Relaxed crystal structures

Cd5(BO3)3F (Cm), relaxed in r2SCANh:
{"group": "Cm", "cell": {"a": 8.018, "b": 15.859, "c": 3.424, "beta": 99.6}, "sites": [["Cd", "2a", 0, 0, 0], ["Cd", "4b", 0.1073, 0.3812, 0.2867], ["Cd", "4b", 0.2297, 0.1765, 0.6271], ["B", "2a", 0.3511, 0, 0.6769], ["B", "4b", 0.4106, 0.3031, 0.0446], ["O", "2a", 0.1791, 0, 0.5794], ["O", "4b", 0.0499, 0.1449, 0.0608], ["O", "4b", 0.2553, 0.3264, 0.8386], ["O", "4b", 0.4212, 0.2273, 0.2382], ["O", "4b", 0.4372, 0.0752, 0.725], ["F", "2a", 0.7946, 0, 0.3941]]}

LiCdBO3 (P-6), relaxed in r2SCANh:
{"group": "P-6", "cell": {"a": 8.29, "c": 3.251}, "sites": [["Cd", "3j", 0.3694, 0.006, 0], ["Li", "3k", 0.0087, 0.7163, 0.5], ["B", "1a", 0, 0, 0], ["B", "1d", "1/3", "2/3", 0.5], ["B", "1f", "2/3", "1/3", 0.5], ["O", "3j", 0.0625, 0.8737, 0], ["O", "3k", 0.4384, 0.8579, 0.5], ["O", "3k", 0.4752, 0.2275, 0.5]]}

Cd2B2O5 (P-1), relaxed in r2SCANh:
{"group": "P-1", "cell": {"a": 3.443, "b": 6.36, "c": 9.938, "alpha": 105.69, "beta": 90.79, "gamma": 91.76}, "sites": [["Cd", "2i", 0.7507, 0.2231, 0.3742], ["Cd", "2i", 0.2257, 0.3478, 0.0926], ["B", "2i", 0.6715, 0.6728, 0.3442], ["B", "2i", 0.3227, 0.8744, 0.1811], ["O", "2i", 0.2717, 0.705, 0.0644], ["O", "2i", 0.2007, 0.0799, 0.1978], ["O", "2i", 0.7261, 0.4762, 0.2508], ["O", "2i", 0.5234, 0.8473, 0.3], ["O", "2i", 0.7431, 0.7083, 0.4825]]}

Cd3Zn3(BO3)4 (R3), relaxed in r2SCANh:
{"group": "R3", "cell": {"a": 8.377, "c": 12.387}, "sites": [["Cd", "9b", 0.3092, 0.9859, 0], ["Zn", "9b", 0.002, 0.692, 0.5051], ["B", "3a", 0, 0, 0.1387], ["B", "3a", 0, 0, 0.8733], ["B", "3a", 0, 0, 0.3879], ["B", "3a", 0, 0, 0.6214], ["O", "9b", 0.1107, 0.9218, 0.1383], ["O", "9b", 0.0908, 0.9016, 0.8742], ["O", "9b", 0.0566, 0.872, 0.3856], ["O", "9b", 0.0608, 0.8752, 0.6214]]}

Mg3Cd3(BO3)4 (R3), relaxed in r2SCANh:
{"group": "R3", "cell": {"a": 8.405, "c": 12.377}, "sites": [["Cd", "9b", 0.3084, 0.9895, 0], ["Mg", "9b", 0.0084, 0.6963, 0.5007], ["B", "3a", 0, 0, 0.1324], ["B", "3a", 0, 0, 0.8709], ["B", "3a", 0, 0, 0.3833], ["B", "3a", 0, 0, 0.6198], ["O", "9b", 0.1008, 0.912, 0.1317], ["O", "9b", 0.0953, 0.9064, 0.8707], ["O", "9b", 0.0604, 0.8755, 0.3827], ["O", "9b", 0.0573, 0.8728, 0.619]]}

CdB2O4 (Aea2), relaxed in r2SCANh:
{"group": "Aea2", "cell": {"a": 11.6, "b": 5.973, "c": 4.282}, "sites": [["Cd", "4a", 0, 0, 0.29], ["B", "8b", 0.1924, 0.1447, 0.8175], ["O", "8b", 0.0855, 0.1736, 0.7147], ["O", "8b", 0.2087, 0.1273, 0.139]]}

CdB2O4 (Pca21), relaxed in r2SCANh:
{"group": "Pca2_1", "cell": {"a": 11.558, "b": 5.996, "c": 4.288}, "sites": [["Cd", "4a", 0.0026, 0.2455, 0], ["B", "4a", 0.1916, 0.1061, 0.44], ["B", "4a", 0.1933, 0.608, 0.0095], ["O", "4a", 0.0829, 0.0871, 0.5385], ["O", "4a", 0.0882, 0.5638, 0.1168], ["O", "4a", 0.2079, 0.6332, 0.6889], ["O", "4a", 0.2092, 0.1185, 0.1186]]}

Cd2B2O5 (Pc), relaxed in r2SCANh:
{"group": "Pn", "cell": {"a": 3.395, "b": 9.561, "c": 6.26, "beta": 93.28}, "sites": [["Cd", "2a", 0.722, 0.3792, 0.06], ["Cd", "2a", 0.2614, 0.0833, 0.3013], ["B", "2a", 0.6568, 0.3399, 0.5112], ["B", "2a", 0.3104, 0.1825, 0.787], ["O", "2a", 0.2607, 0.0604, 0.6747], ["O", "2a", 0.1969, 0.2026, 0.9877], ["O", "2a", 0.7442, 0.2447, 0.3597], ["O", "2a", 0.5007, 0.2988, 0.7023], ["O", "2a", 0.704, 0.4786, 0.4768]]}

MgCdB2O5 (Pc), relaxed in r2SCANh:
{"group": "Pn", "cell": {"a": 3.175, "b": 9.361, "c": 6.218, "beta": 93.23}, "sites": [["Cd", "2a", 0.722, 0.3854, 0.06], ["Mg", "2a", 0.2526, 0.0881, 0.2689], ["B", "2a", 0.6544, 0.3236, 0.4942], ["B", "2a", 0.3123, 0.1764, 0.7875], ["O", "2a", 0.2627, 0.0493, 0.6861], ["O", "2a", 0.2101, 0.203, 0.9929], ["O", "2a", 0.7528, 0.218, 0.3587], ["O", "2a", 0.4914, 0.2969, 0.6919], ["O", "2a", 0.6902, 0.463, 0.4317]]}

CaCdB2O5 (Pc), relaxed in r2SCANh:
{"group": "Pn", "cell": {"a": 3.479, "b": 9.603, "c": 6.188, "beta": 93.74}, "sites": [["Ca", "2a", 0.722, 0.3841, 0.06], ["Cd", "2a", 0.2638, 0.0789, 0.2988], ["B", "2a", 0.6616, 0.3312, 0.5028], ["B", "2a", 0.3143, 0.1862, 0.7887], ["O", "2a", 0.2706, 0.0623, 0.6816], ["O", "2a", 0.1997, 0.2121, 0.9889], ["O", "2a", 0.749, 0.2299, 0.3625], ["O", "2a", 0.5014, 0.3011, 0.6995], ["O", "2a", 0.7078, 0.4672, 0.4525]]}

MgCd3B4O10 (P1), relaxed in r2SCANh:
{"group": "P1", "cell": {"a": 3.303, "b": 9.473, "c": 6.144, "alpha": 90.54, "beta": 93.74, "gamma": 89.29}, "sites": [["Cd", "1a", 0.722, 0.38, 0.06], ["Mg", "1a", 0.2454, 0.0922, 0.2874], ["B", "1a", 0.6513, 0.333, 0.501], ["B", "1a", 0.3072, 0.1794, 0.7756], ["O", "1a", 0.2561, 0.0636, 0.6445], ["O", "1a", 0.2008, 0.1888, 0.9842], ["O", "1a", 0.7278, 0.2306, 0.3525], ["O", "1a", 0.4944, 0.3007, 0.6995], ["O", "1a", 0.7034, 0.4709, 0.4542], ["Cd", "1a", 0.2225, 0.6196, 0.5614], ["Cd", "1a", 0.7696, 0.9257, 0.8044], ["B", "1a", 0.1555, 0.6654, 0.009], ["B", "1a", 0.8082, 0.8245, 0.2947], ["O", "1a", 0.7713, 0.9526, 0.1951], ["O", "1a", 0.6888, 0.7964, 0.4951], ["O", "1a", 0.2641, 0.7626, 0.8646], ["O", "1a", 0.9877, 0.7047, 0.2007], ["O", "1a", 0.1913, 0.5254, 0.961]]}

CaCdB2O5 (P1), relaxed in r2SCANh:
{"group": "P1", "cell": {"a": 6.893, "b": 9.631, "c": 6.254, "alpha": 89.83, "beta": 93.11, "gamma": 89.74}, "sites": [["Ca", "1a", 0.361, 0.384, 0.06], ["Cd", "1a", 0.8641, 0.3875, 0.0504], ["Ca", "1a", 0.1106, 0.6224, 0.5602], ["Cd", "1a", 0.6112, 0.6219, 0.5591], ["Cd", "1a", 0.1309, 0.0869, 0.2977], ["Ca", "1a", 0.6331, 0.0866, 0.2981], ["Ca", "1a", 0.3808, 0.9215, 0.7994], ["Cd", "1a", 0.8845, 0.9223, 0.7988], ["B", "1a", 0.3305, 0.3389, 0.5038], ["B", "1a", 0.829, 0.3442, 0.506], ["B", "1a", 0.0781, 0.6697, 0.0057], ["B", "1a", 0.5894, 0.6649, 0.0073], ["B", "1a", 0.1525, 0.1923, 0.7822], ["B", "1a", 0.6596, 0.1855, 0.7843], ["B", "1a", 0.4095, 0.8163, 0.2868], ["B", "1a", 0.9109, 0.8214, 0.2851], ["O", "1a", 0.1287, 0.0713, 0.6721], ["O", "1a", 0.6405, 0.0635, 0.6755], ["O", "1a", 0.3826, 0.9379, 0.1789], ["O", "1a", 0.8897, 0.9433, 0.1734], ["O", "1a", 0.1033, 0.212, 0.9867], ["O", "1a", 0.5927, 0.207, 0.9799], ["O", "1a", 0.3532, 0.7923, 0.4871], ["O", "1a", 0.8556, 0.802, 0.4867], ["O", "1a", 0.3762, 0.2371, 0.3661], ["O", "1a", 0.8717, 0.2529, 0.3502], ["O", "1a", 0.1281, 0.7682, 0.8644], ["O", "1a", 0.6291, 0.7611, 0.8574], ["O", "1a", 0.2441, 0.309, 0.6961], ["O", "1a", 0.7583, 0.2998, 0.7005], ["O", "1a", -0.0004, 0.7034, 0.2], ["O", "1a", 0.5119, 0.7035, 0.2011], ["O", "1a", 0.357, 0.4744, 0.4539], ["O", "1a", 0.8485, 0.4824, 0.4767], ["O", "1a", 0.0999, 0.5331, 0.959], ["O", "1a", 0.6091, 0.5273, 0.9689]]}

CaCdB2O5 (P21/c), relaxed in r2SCANh:
{"group": "P2_1/c", "cell": {"a": 3.488, "b": 6.337, "c": 19.261, "beta": 91.29}, "sites": [["Ca", "4e", 0.7381, 0.0653, 0.1902], ["Cd", "4e", 0.2262, 0.306, 0.0434], ["B", "4e", 0.6868, 0.5169, 0.1672], ["B", "4e", 0.3336, 0.8006, 0.0921], ["O", "4e", 0.2715, 0.6845, 0.0336], ["O", "4e", 0.216, 1.0005, 0.1035], ["O", "4e", 0.7259, 0.3643, 0.1186], ["O", "4e", 0.5479, 0.7179, 0.1493], ["O", "4e", 0.7652, 0.4783, 0.2351]]}

CaCdB2O5 (P21/c), relaxed in r2SCANh:
{"group": "P2_1/n", "cell": {"a": 3.493, "b": 19.364, "c": 6.236, "beta": 93.41}, "sites": [["Ca", "4e", 0.7054, 0.1921, 0.0705], ["Cd", "4e", 0.2143, 0.0429, 0.3034], ["B", "4e", 0.643, 0.1668, 0.5166], ["B", "4e", 0.309, 0.0931, 0.8007], ["O", "4e", 0.2736, 0.0329, 0.6893], ["O", "4e", 0.1861, 0.1055, -0.0015], ["O", "4e", 0.7128, 0.1174, 0.3708], ["O", "4e", 0.4955, 0.1508, 0.715], ["O", "4e", 0.6949, 0.2345, 0.471]]}
